Relaxed structures from a DFT study of interstitial Pt in Al2O3 (R-3c)

They can include metastable forms and reference structures, such as a clean host or a free molecule. Learned potentials proposed many of the starting structures, and made any amorphous part.

A periodic cell (Al76O114Pt, charge +2), relaxed in HSE06:
191
Lattice="4.7529 10.9763 -4.3267 7.1293 -9.6043 -4.3267 -11.8822 -1.372 -4.3267" pbc="T T T"
O -0.723 -1.487 -11.902
O -0.895 1.364 -11.918
O 1.669 0.022 -11.78
Al -0.024 -0.021 -11.03
Al 0.002 -2.756 -10.561
Al -2.385 1.371 -10.58
Al 2.377 1.364 -10.395
O -1.649 2.845 -9.753
O 0.929 4.11 -9.761
O -1.648 -5.352 -9.748
O -3.837 -4.112 -9.739
O 0.916 -4.126 -9.72
O 3.095 -2.871 -9.71
O -1.654 -2.845 -9.737
O -4.042 -1.26 -9.723
O 0.711 -1.274 -9.713
O 5.49 -1.262 -9.708
O -1.465 -0.001 -9.737
O 3.309 -0.014 -9.686
O -4.033 1.253 -9.737
O 0.711 1.254 -9.708
O 5.497 1.254 -9.726
O 3.115 2.863 -9.715
O -3.826 4.084 -9.735
O -1.639 5.355 -9.741
Al -4.754 -5.486 -8.905
Al -0.007 -5.482 -8.888
Al -2.388 -1.373 -8.894
Al 2.364 -1.398 -8.879
Al 7.139 -1.355 -8.887
Al -4.755 2.734 -8.894
Al -0.018 2.759 -8.911
Al 4.78 2.751 -8.9
Al -2.352 6.812 -8.862
Al -4.75 -8.22 -8.416
Al -2.379 -4.117 -8.42
Al 2.362 -4.116 -8.395
Al -4.756 -0.009 -8.412
Al -0.029 -0.007 -8.405
Al 4.769 -0.016 -8.394
Al 9.507 0.01 -8.412
Al -2.388 4.099 -8.419
Al 2.387 4.142 -8.427
Al -4.715 8.12 -8.324
O -3.097 -8.394 -7.551
O -5.47 -6.752 -7.591
O -0.733 -6.769 -7.592
O -3.295 -5.508 -7.6
O 1.448 -5.496 -7.565
O -5.478 -4.233 -7.573
O -0.733 -4.235 -7.572
O 3.999 -4.217 -7.553
O -3.104 -2.636 -7.578
O 1.639 -2.629 -7.551
O 6.39 -2.611 -7.564
O -0.93 -1.371 -7.562
O 8.577 -1.34 -7.57
O -3.113 -0.118 -7.572
O 1.637 -0.119 -7.591
O 6.4 -0.101 -7.553
O -5.463 1.484 -7.571
O -0.746 1.489 -7.579
O 4.041 1.49 -7.598
O 8.784 1.491 -7.569
O -3.298 2.736 -7.568
O 6.216 2.745 -7.568
O 1.442 2.758 -7.619
O -5.485 3.99 -7.562
O -0.738 4.006 -7.597
O 4.041 4.018 -7.592
O 8.794 4.004 -7.582
O -7.86 5.606 -7.575
O -3.101 5.571 -7.558
O 1.657 5.615 -7.596
O -0.91 6.849 -7.574
O -0.875 -9.591 -7.489
O -5.697 -1.37 -7.545
O 3.822 -1.366 -7.545
O -5.681 6.818 -7.542
O -3.079 8.059 -7.481
Al 2.375 1.38 -6.91
Al 0.002 5.5 -6.761
Al -7.116 -6.865 -6.735
Al -2.372 -6.863 -6.738
Al 2.384 -6.855 -6.722
Al -4.731 -2.766 -6.734
Al -0.011 -2.748 -6.731
Al 4.744 -2.741 -6.721
Al 9.503 -2.683 -6.739
Al -2.385 1.365 -6.737
Al 7.137 1.373 -6.725
Al -7.06 1.468 -6.735
Al -4.749 5.461 -6.707
Al 4.749 5.5 -6.744
Al -2.338 9.571 -6.689
Al -4.745 -5.492 -6.257
Al -2.386 -1.377 -6.257
Al -0.04 2.778 -6.29
Al 4.775 2.765 -6.275
Al -9.539 2.872 -6.327
Al 2.371 6.887 -6.271
Al 2.384 -9.597 -6.242
Al 0.01 -5.484 -6.248
Al 4.729 -5.466 -6.245
Al -7.052 -1.45 -6.158
Al 2.371 -1.37 -6.241
Al 7.115 -1.367 -6.244
Al -4.723 2.751 -6.245
Al -2.38 6.848 -6.218
Al 7.13 6.799 -6.24
O 7.863 -5.631 -5.456
O 0.873 1.358 -5.49
O 3.082 2.721 -5.525
O 0.701 4.289 -5.498
O 3.111 -8.114 -5.406
O 0.929 -6.861 -5.416
O 5.696 -6.863 -5.434
O -1.641 -5.603 -5.427
O 3.102 -5.596 -5.4
O -8.77 -4.094 -5.376
O -4 -4.016 -5.425
O 0.731 -3.997 -5.406
O 5.477 -4 -5.406
O -6.164 -2.805 -5.388
O -1.449 -2.736 -5.413
O 3.294 -2.724 -5.379
O -4.031 -1.489 -5.414
O 0.732 -1.463 -5.386
O 5.469 -1.48 -5.387
O -6.429 0.12 -5.396
O -1.672 0.114 -5.414
O 3.096 0.161 -5.427
O -3.838 1.369 -5.405
O 5.646 1.38 -5.387
O -8.606 1.451 -5.449
O -6.395 2.633 -5.404
O -1.654 2.64 -5.402
O -4.03 4.223 -5.396
O 5.474 4.231 -5.404
O -1.468 5.499 -5.404
O 3.303 5.53 -5.437
O 5.482 6.742 -5.404
O 0.724 6.777 -5.421
O 3.107 8.359 -5.417
O 0.92 9.613 -5.411
O -8.592 -1.691 -5.136
Al 2.337 4.227 -4.655
Al 4.754 -8.223 -4.567
Al -2.363 -4.116 -4.584
Al 2.378 -4.115 -4.558
Al -4.74 -0.011 -4.561
Al -0.054 -0.002 -4.601
Al 4.749 -0.012 -4.563
Al -2.389 4.133 -4.566
Al 4.745 8.219 -4.556
Al 2.32 1.532 -4.455
Al -9.451 -0.163 -4.196
Al 2.387 -6.86 -4.084
Al -4.742 -2.761 -4.086
Al 0.006 -2.75 -4.09
Al 4.753 -2.747 -4.074
Al -7.077 1.374 -4.051
Al -2.39 1.383 -4.091
Al -0.026 5.536 -4.117
Al 4.759 5.501 -4.096
O 1.461 3.06 -3.519
O -0.918 -4.107 -3.259
O -3.1 -2.851 -3.256
O -5.477 -1.268 -3.25
O -0.702 1.252 -3.256
O 4.03 1.36 -3.276
O 3.802 4.133 -3.268
O -0.967 4.177 -3.264
O 1.639 5.465 -3.276
O 1.653 -5.387 -3.241
O 3.836 -4.12 -3.24
O 1.647 -2.88 -3.23
O -0.735 -1.26 -3.248
O 4.018 -1.23 -3.197
O 1.478 -0.075 -3.201
O -3.293 0.003 -3.247
O -5.459 1.258 -3.238
O -3.1 2.861 -3.238
Al -0.079 2.823 -2.495
Al -2.407 -1.379 -2.407
Al 2.409 -1.499 -2.324
Pt 2.375 1.374 -2.16
Al -0.071 -0.095 -1.917
O 0.949 -1.389 -1.057
O -1.667 -0.112 -1.081
O 0.721 1.383 -1.046

A periodic cell (Al76O114Pt, charge +1, net moment 1 μB), relaxed in HSE06:
191
Lattice="4.7529 10.9763 -4.3267 7.1293 -9.6043 -4.3267 -11.8822 -1.372 -4.3267" pbc="T T T"
O -0.73 -1.487 -11.906
O -0.926 1.368 -11.883
O 1.666 -0.017 -11.793
Al -0.029 -0.022 -11.033
Al -0.001 -2.752 -10.567
Al -2.385 1.373 -10.579
Al 2.375 1.376 -10.393
O 0.932 4.103 -9.759
O -1.622 -5.294 -9.73
O -3.831 -4.11 -9.738
O 0.928 -4.11 -9.723
O 3.099 -2.859 -9.725
O -1.655 -2.827 -9.74
O -4.035 -1.259 -9.728
O 0.71 -1.274 -9.716
O 5.486 -1.269 -9.718
O -1.464 0 -9.732
O 3.31 -0.01 -9.696
O -4.03 1.257 -9.734
O 0.712 1.252 -9.711
O 5.499 1.252 -9.718
O -1.651 2.852 -9.745
O 3.121 2.865 -9.71
O -3.829 4.092 -9.737
O -1.638 5.362 -9.745
Al -4.756 -5.486 -8.903
Al 0.025 -5.469 -8.876
Al -2.386 -1.365 -8.892
Al 2.367 -1.391 -8.885
Al 7.133 -1.366 -8.889
Al -4.757 2.74 -8.893
Al 4.781 2.747 -8.887
Al -0.018 2.756 -8.9
Al -2.354 6.831 -8.888
Al -4.752 -8.243 -8.41
Al -2.368 -4.104 -8.411
Al 2.378 -4.109 -8.402
Al -4.753 -0.001 -8.413
Al -0.019 -0.009 -8.401
Al 4.765 -0.013 -8.393
Al 9.497 0.013 -8.417
Al -2.383 4.107 -8.421
Al 2.384 4.136 -8.419
Al -4.726 8.091 -8.376
O -5.465 -6.758 -7.583
O -3.284 -5.508 -7.596
O 1.463 -5.474 -7.555
O -5.475 -4.236 -7.576
O -0.724 -4.218 -7.563
O 4.011 -4.212 -7.56
O -3.105 -2.634 -7.574
O 1.646 -2.63 -7.558
O 6.401 -2.62 -7.568
O -5.677 -1.373 -7.559
O -0.928 -1.371 -7.562
O 3.831 -1.375 -7.558
O 8.577 -1.349 -7.574
O -3.11 -0.115 -7.575
O 1.65 -0.124 -7.597
O 6.401 -0.108 -7.557
O -5.457 1.492 -7.571
O -0.74 1.487 -7.583
O 4.035 1.482 -7.591
O 8.773 1.488 -7.569
O -3.29 2.742 -7.568
O 6.211 2.746 -7.564
O 1.45 2.752 -7.608
O -5.483 3.999 -7.576
O -0.734 4.004 -7.595
O 4.031 4.008 -7.576
O 8.778 4.006 -7.573
O -7.868 5.604 -7.577
O -3.101 5.582 -7.566
O 1.649 5.61 -7.592
O -5.689 6.813 -7.557
O -0.913 6.852 -7.58
O -0.845 -9.604 -7.487
O -3.074 -8.425 -7.549
O -0.7 -6.734 -7.54
O -3.086 8.077 -7.518
Al 2.372 1.373 -6.845
Al -0.002 5.493 -6.754
Al -7.121 -6.865 -6.736
Al -2.363 -6.869 -6.737
Al 2.384 -6.849 -6.72
Al -4.741 -2.761 -6.732
Al -0.005 -2.742 -6.723
Al 4.755 -2.738 -6.725
Al 9.501 -2.684 -6.737
Al -2.375 1.363 -6.737
Al 7.133 1.373 -6.725
Al -7.056 1.468 -6.717
Al -4.75 5.466 -6.716
Al 4.743 5.49 -6.735
Al -2.332 9.567 -6.687
Al -4.742 -5.497 -6.26
Al -2.385 -1.379 -6.254
Al 2.375 -1.383 -6.25
Al 4.762 2.748 -6.259
Al -0.015 2.757 -6.27
Al 2.368 6.867 -6.262
Al 2.382 -9.596 -6.242
Al 0.007 -5.48 -6.236
Al 4.719 -5.456 -6.246
Al -7.082 -1.402 -6.217
Al 7.121 -1.367 -6.245
Al -4.701 2.761 -6.247
Al -9.493 2.912 -6.241
Al -2.38 6.847 -6.239
Al 7.123 6.814 -6.247
O 0.896 1.31 -5.517
O 3.092 2.64 -5.481
O 0.709 4.281 -5.49
O 3.103 -8.113 -5.404
O 0.928 -6.858 -5.4
O 5.631 -6.821 -5.423
O -1.646 -5.6 -5.411
O 3.091 -5.589 -5.402
O 7.862 -5.605 -5.444
O -8.778 -4.096 -5.387
O -4.009 -4.015 -5.424
O 0.727 -3.998 -5.397
O 5.478 -3.993 -5.407
O -6.179 -2.776 -5.406
O -1.455 -2.739 -5.407
O 3.296 -2.736 -5.392
O -4.029 -1.488 -5.412
O 0.729 -1.479 -5.398
O 5.48 -1.482 -5.398
O -6.415 0.129 -5.392
O -1.668 0.106 -5.421
O 3.118 0.113 -5.433
O -3.826 1.366 -5.409
O 5.663 1.373 -5.399
O -1.646 2.637 -5.409
O -6.308 2.681 -5.391
O -4.009 4.241 -5.407
O 5.471 4.224 -5.402
O -1.462 5.499 -5.411
O 3.288 5.497 -5.426
O 5.468 6.741 -5.409
O 0.726 6.767 -5.412
O 3.095 8.347 -5.415
O 0.908 9.603 -5.411
O -8.644 -1.71 -5.259
O -8.416 1.688 -5.347
Al 4.747 -8.216 -4.569
Al -2.371 -4.116 -4.576
Al 2.375 -4.11 -4.558
Al -4.747 -0.008 -4.563
Al -0.044 -0.008 -4.594
Al 4.763 -0.01 -4.563
Al -2.375 4.128 -4.568
Al 2.346 4.142 -4.63
Al 4.733 8.222 -4.568
Al 2.329 1.382 -4.342
Al -9.386 -0.261 -4.182
Al 2.379 -6.856 -4.082
Al -4.748 -2.754 -4.093
Al 0.002 -2.751 -4.084
Al 4.752 -2.747 -4.081
Al -7.073 1.409 -4.053
Al -2.399 1.377 -4.097
Al -0.01 5.515 -4.11
Al 4.746 5.495 -4.097
O 1.409 2.907 -3.611
O -3.108 -2.858 -3.254
O -0.75 1.243 -3.272
O -3.111 2.866 -3.251
O 3.793 4.125 -3.268
O -0.96 4.165 -3.263
O 1.646 -5.381 -3.237
O -0.923 -4.113 -3.249
O 3.835 -4.123 -3.246
O 1.648 -2.865 -3.235
O -5.475 -1.269 -3.247
O -0.743 -1.267 -3.246
O 4.025 -1.246 -3.231
O -3.304 -0.003 -3.249
O 1.464 -0.013 -3.244
O -5.459 1.263 -3.23
O 4.056 1.324 -3.246
O 1.643 5.412 -3.247
Al -0.101 2.786 -2.471
Al -2.411 -1.384 -2.408
Al 2.395 -1.43 -2.363
Al -0.08 -0.063 -1.929
Pt 2.285 1.71 -1.949
O 0.929 -1.384 -1.077
O -1.693 -0.122 -1.084
O 0.483 1.429 -1.023

A periodic cell (Al76O114Pt), relaxed in HSE06:
191
Lattice="4.7529 10.9763 -4.3267 7.1293 -9.6043 -4.3267 -11.8822 -1.372 -4.3267" pbc="T T T"
O -0.734 -1.482 -11.902
O 1.637 0.1 -11.901
O -0.934 1.364 -11.906
Al -0.015 -0.004 -11.065
Al -0.002 -2.739 -10.587
Al -2.375 1.367 -10.576
Al 2.343 1.357 -10.571
O -1.637 -5.326 -9.787
O 0.92 -4.098 -9.774
O -3.834 -4.116 -9.732
O -1.644 -2.844 -9.729
O 3.106 -2.832 -9.745
O -4.022 -1.276 -9.731
O 0.723 -1.256 -9.74
O 5.478 -1.261 -9.728
O -1.465 -0.007 -9.742
O 3.296 0.005 -9.74
O -4.008 1.245 -9.72
O 0.694 1.25 -9.739
O 5.482 1.258 -9.703
O -1.654 2.855 -9.737
O -3.822 4.117 -9.722
O 0.868 4.123 -9.735
O -1.659 5.382 -9.733
O 2.952 2.797 -9.614
Al -4.749 -5.491 -8.89
Al 0.044 -5.498 -8.904
Al -2.377 -1.372 -8.897
Al 7.13 -1.363 -8.889
Al 2.369 -1.349 -8.898
Al -4.738 2.737 -8.896
Al -0.021 2.741 -8.89
Al -2.386 6.86 -8.889
Al 4.705 2.687 -8.683
Al 2.423 -4.06 -8.469
Al -4.774 -8.241 -8.419
Al -2.377 -4.114 -8.435
Al -4.748 -0.021 -8.405
Al -0.004 0.015 -8.43
Al 4.762 -0.023 -8.409
Al 9.5 0.004 -8.412
Al -2.382 4.12 -8.408
Al 2.319 4.123 -8.368
Al -4.753 8.227 -8.413
O -1.068 -6.852 -8.041
O 1.574 -5.421 -7.751
O -0.931 -9.635 -7.619
O -3.145 -8.382 -7.565
O -5.484 -6.748 -7.576
O -3.32 -5.465 -7.565
O -5.484 -4.226 -7.567
O 4.055 -4.214 -7.592
O -3.094 -2.64 -7.567
O 1.658 -2.604 -7.583
O 6.406 -2.631 -7.565
O -5.665 -1.399 -7.573
O -0.922 -1.353 -7.58
O 3.833 -1.375 -7.571
O 8.589 -1.37 -7.569
O -3.102 -0.126 -7.571
O 1.645 -0.1 -7.581
O 6.404 -0.127 -7.559
O -5.468 1.473 -7.596
O -0.739 1.481 -7.581
O 8.771 1.484 -7.574
O -3.293 2.737 -7.584
O -5.477 4 -7.58
O -0.743 4.01 -7.566
O 8.797 4.003 -7.56
O -7.859 5.616 -7.584
O -3.107 5.611 -7.581
O -5.674 6.866 -7.581
O -0.933 6.862 -7.562
O -3.107 8.124 -7.568
O -0.728 -4.206 -7.535
O 4.02 1.435 -7.514
O 1.415 2.743 -7.537
O 1.614 5.616 -7.525
O 6.213 2.691 -7.444
O 3.928 3.968 -7.448
Al 2.451 -6.769 -6.865
Al -2.476 -6.875 -6.753
Al 0.032 -2.644 -6.75
Al -7.127 1.355 -6.834
Al -4.758 5.486 -6.754
Al -7.123 -6.855 -6.718
Al -4.748 -2.75 -6.727
Al 4.76 -2.745 -6.731
Al 9.512 -2.743 -6.741
Al 7.141 1.339 -6.698
Al -2.373 1.368 -6.743
Al 2.356 1.368 -6.711
Al -0.023 5.492 -6.71
Al 4.756 5.475 -6.718
Al -2.379 9.609 -6.728
Pt 0.126 -7.226 -6.527
Al 2.387 -9.588 -6.266
Al 4.772 -5.473 -6.257
Al -7.134 -1.401 -6.271
Al -2.374 -1.377 -6.254
Al -4.735 2.745 -6.265
Al -2.379 6.869 -6.254
Al -4.778 -5.47 -6.242
Al 2.396 -1.369 -6.249
Al 7.13 -1.386 -6.249
Al -9.49 2.742 -6.248
Al -0.003 2.748 -6.247
Al 4.76 2.728 -6.151
Al 2.37 6.851 -6.214
Al 7.127 6.864 -6.225
Al -0.247 -5.122 -6.018
O -8.6 1.25 -5.558
O -6.367 0.065 -5.473
O -6.396 2.596 -5.468
O -3.978 4.242 -5.473
O 3.087 -8.098 -5.42
O 5.671 -6.857 -5.413
O 3.099 -5.594 -5.441
O 7.874 -5.605 -5.397
O -8.78 -4.007 -5.401
O -4.064 -3.987 -5.39
O 5.491 -4.004 -5.408
O 0.776 -3.902 -5.36
O -1.446 -2.752 -5.4
O -6.221 -2.747 -5.403
O 3.306 -2.748 -5.408
O -8.783 -1.504 -5.418
O -4.013 -1.5 -5.412
O 0.732 -1.452 -5.418
O 5.482 -1.493 -5.409
O -1.635 0.102 -5.418
O 3.096 0.099 -5.404
O 5.678 1.343 -5.365
O -3.802 1.364 -5.442
O 0.917 1.372 -5.405
O -1.635 2.628 -5.416
O 3.096 2.613 -5.371
O 0.72 4.234 -5.401
O 5.483 4.231 -5.382
O -1.452 5.499 -5.41
O 3.294 5.497 -5.387
O 0.722 6.759 -5.389
O 5.474 6.755 -5.395
O 3.1 8.348 -5.411
O 0.92 9.613 -5.406
O -1.818 -5.525 -5.328
O 0.887 -6.773 -4.837
Al 4.743 -8.236 -4.582
Al -9.533 -0.028 -4.585
Al -4.707 -0.024 -4.597
Al 0.005 0.011 -4.566
Al 4.747 -0.022 -4.567
Al -2.359 4.119 -4.588
Al 2.365 4.118 -4.562
Al 4.749 8.238 -4.568
Al -2.459 -4.055 -4.495
Al 2.419 -4.128 -4.535
Al -7.151 1.257 -4.315
Al -4.791 -2.74 -4.076
Al 0.014 -2.718 -4.053
Al 4.762 -2.746 -4.088
Al -2.355 1.358 -4.105
Al 2.37 1.368 -4.079
Al 0.006 5.495 -4.077
Al 4.754 5.502 -4.084
Al 2.412 -6.892 -4.002
O -5.338 1.182 -3.36
O -3.247 -0.026 -3.261
O 4.035 1.227 -3.281
O -3.045 2.864 -3.28
O 1.637 2.859 -3.257
O 3.83 4.119 -3.263
O 1.701 -5.34 -3.16
O -0.918 -4.118 -3.241
O 3.853 -4.114 -3.245
O -3.125 -2.847 -3.229
O 1.66 -2.839 -3.229
O -5.484 -1.272 -3.238
O -0.723 -1.258 -3.239
O 4.025 -1.274 -3.246
O 1.455 0 -3.241
O -0.72 1.26 -3.25
O -0.905 4.124 -3.241
O 1.649 5.377 -3.244
Al -2.373 -1.373 -2.393
Al 2.376 -1.371 -2.397
Al 0.006 2.746 -2.41
Al -0.004 -0.001 -1.925
O 0.915 -1.369 -1.081
O -1.65 -0.111 -1.081
O 0.71 1.478 -1.087

A periodic cell (Al76O114Pt, charge +2), relaxed in DD-r2SCAN (32.2% exact exchange):
191
Lattice="4.7188 10.8976 -4.2966 7.0782 -9.5354 -4.2966 -11.797 -1.3622 -4.2966" pbc="T T T"
O -0.718 -1.475 -11.82
O -0.889 1.354 -11.833
O 1.657 0.024 -11.7
Al -0.023 -0.021 -10.953
Al 0.003 -2.736 -10.49
Al -2.367 1.36 -10.508
Al 2.36 1.354 -10.327
O -1.635 -5.314 -9.68
O -3.81 -4.083 -9.672
O 0.909 -4.096 -9.654
O -1.642 -2.825 -9.67
O -4.012 -1.252 -9.655
O -1.455 -0.002 -9.669
O -4.003 1.245 -9.669
O 5.458 1.246 -9.659
O -1.637 2.824 -9.685
O -3.799 4.055 -9.668
O 0.921 4.08 -9.692
O -1.627 5.317 -9.674
O 3.073 -2.85 -9.644
O 0.707 -1.266 -9.646
O 5.451 -1.254 -9.641
O 3.285 -0.014 -9.62
O 0.707 1.245 -9.64
O 3.093 2.842 -9.647
Al -4.72 -5.447 -8.842
Al -0.006 -5.443 -8.826
Al -2.37 -1.363 -8.832
Al 2.348 -1.388 -8.817
Al 7.088 -1.346 -8.824
Al -4.72 2.714 -8.831
Al -0.017 2.739 -8.848
Al 4.745 2.731 -8.838
Al -2.336 6.763 -8.8
Al -4.717 -8.163 -8.357
Al -2.361 -4.088 -8.362
Al -4.72 -0.01 -8.355
Al 9.438 0.01 -8.354
Al -2.37 4.07 -8.361
Al 2.369 4.111 -8.369
Al 2.345 -4.087 -8.338
Al -0.028 -0.007 -8.347
Al 4.735 -0.015 -8.337
Al -4.681 8.065 -8.268
O 1.433 2.737 -7.566
O -3.076 -8.332 -7.496
O -5.431 -6.705 -7.539
O -0.728 -6.72 -7.538
O -3.27 -5.469 -7.547
O 1.438 -5.457 -7.514
O -5.439 -4.202 -7.521
O -0.727 -4.204 -7.52
O 3.97 -4.186 -7.501
O -3.081 -2.618 -7.526
O 1.628 -2.612 -7.5
O 6.345 -2.593 -7.512
O -5.655 -1.361 -7.492
O -0.923 -1.362 -7.51
O 3.796 -1.357 -7.493
O 8.517 -1.331 -7.518
O -3.09 -0.117 -7.519
O 1.625 -0.118 -7.538
O 6.354 -0.1 -7.501
O -5.424 1.472 -7.519
O -0.74 1.478 -7.526
O 4.011 1.478 -7.545
O 8.72 1.479 -7.516
O -3.273 2.716 -7.515
O 6.173 2.726 -7.516
O -5.446 3.961 -7.51
O -0.733 3.978 -7.544
O 4.011 3.99 -7.539
O 8.73 3.976 -7.53
O -3.08 5.53 -7.506
O -7.804 5.564 -7.522
O 1.644 5.573 -7.542
O -5.639 6.77 -7.491
O -0.902 6.8 -7.522
O -0.869 -9.522 -7.437
O -3.057 8.002 -7.43
Al 2.357 1.369 -6.859
Al -7.066 -6.816 -6.687
Al -2.356 -6.813 -6.689
Al 2.367 -6.807 -6.675
Al -4.695 -2.747 -6.686
Al -0.011 -2.729 -6.683
Al 4.71 -2.721 -6.674
Al 9.435 -2.664 -6.691
Al -2.367 1.355 -6.689
Al 7.085 1.363 -6.678
Al -7.007 1.454 -6.688
Al -4.715 5.422 -6.661
Al 0.002 5.459 -6.712
Al 4.715 5.46 -6.696
Al -2.322 9.502 -6.642
Al -9.469 2.852 -6.281
Al 2.366 -9.528 -6.2
Al -4.711 -5.453 -6.215
Al 0.01 -5.445 -6.205
Al 4.694 -5.427 -6.203
Al -2.368 -1.367 -6.214
Al 2.355 -1.361 -6.2
Al 7.064 -1.358 -6.202
Al -4.689 2.731 -6.202
Al 4.741 2.744 -6.233
Al -0.038 2.757 -6.246
Al -2.362 6.8 -6.177
Al 2.354 6.837 -6.228
Al 7.079 6.75 -6.198
Al -6.999 -1.444 -6.116
O 0.868 1.348 -5.452
O 3.06 2.699 -5.486
O 0.697 4.257 -5.459
O 3.089 -8.057 -5.37
O 0.922 -6.812 -5.379
O 5.654 -6.813 -5.397
O -1.629 -5.562 -5.389
O 3.08 -5.556 -5.363
O 7.808 -5.591 -5.418
O -3.971 -3.988 -5.388
O 0.726 -3.97 -5.369
O 5.438 -3.972 -5.368
O -6.12 -2.787 -5.351
O -1.439 -2.717 -5.375
O -4.002 -1.478 -5.376
O 0.727 -1.454 -5.351
O 5.43 -1.469 -5.35
O -6.384 0.117 -5.361
O -1.658 0.112 -5.375
O 3.075 0.158 -5.393
O -8.548 1.436 -5.403
O -3.81 1.359 -5.367
O 5.607 1.37 -5.352
O -6.35 2.614 -5.368
O -1.641 2.621 -5.364
O -4.001 4.192 -5.359
O 5.435 4.199 -5.366
O -1.458 5.459 -5.367
O 3.278 5.489 -5.398
O 0.719 6.729 -5.383
O 5.443 6.695 -5.367
O 3.086 8.298 -5.379
O 0.913 9.543 -5.374
O -8.707 -4.064 -5.34
O 3.269 -2.705 -5.342
O -8.53 -1.675 -5.101
Al -2.346 -4.087 -4.551
Al -0.051 -0.004 -4.568
Al 2.32 4.193 -4.621
Al 4.719 -8.164 -4.534
Al 2.36 -4.086 -4.527
Al -4.707 -0.01 -4.529
Al 4.716 -0.011 -4.532
Al -2.371 4.103 -4.534
Al 4.712 8.16 -4.524
Al 2.305 1.517 -4.424
Al -9.385 -0.156 -4.168
Al 2.369 -6.811 -4.057
Al -4.708 -2.741 -4.059
Al 0.005 -2.731 -4.063
Al -2.372 1.372 -4.063
Al -0.025 5.496 -4.089
Al 4.724 5.461 -4.068
Al 4.719 -2.727 -4.047
Al -7.029 1.366 -4.025
O 1.451 3.035 -3.492
O 3.999 1.35 -3.261
O 1.628 5.425 -3.252
O 1.64 -5.349 -3.219
O -0.911 -4.078 -3.235
O 3.809 -4.091 -3.217
O 1.634 -2.86 -3.209
O -3.079 -2.831 -3.234
O -5.438 -1.26 -3.229
O -0.73 -1.252 -3.225
O 3.988 -1.221 -3.175
O 1.469 -0.073 -3.189
O -3.269 0.002 -3.225
O -5.421 1.249 -3.217
O -0.696 1.244 -3.231
O -3.078 2.839 -3.216
O -0.959 4.148 -3.241
O 3.775 4.1 -3.243
Al -0.08 2.805 -2.476
Al -2.39 -1.37 -2.39
Al 2.39 -1.49 -2.311
Pt 2.359 1.362 -2.147
Al -0.073 -0.092 -1.904
O 0.942 -1.376 -1.053
O -1.656 -0.11 -1.073
O 0.718 1.373 -1.035
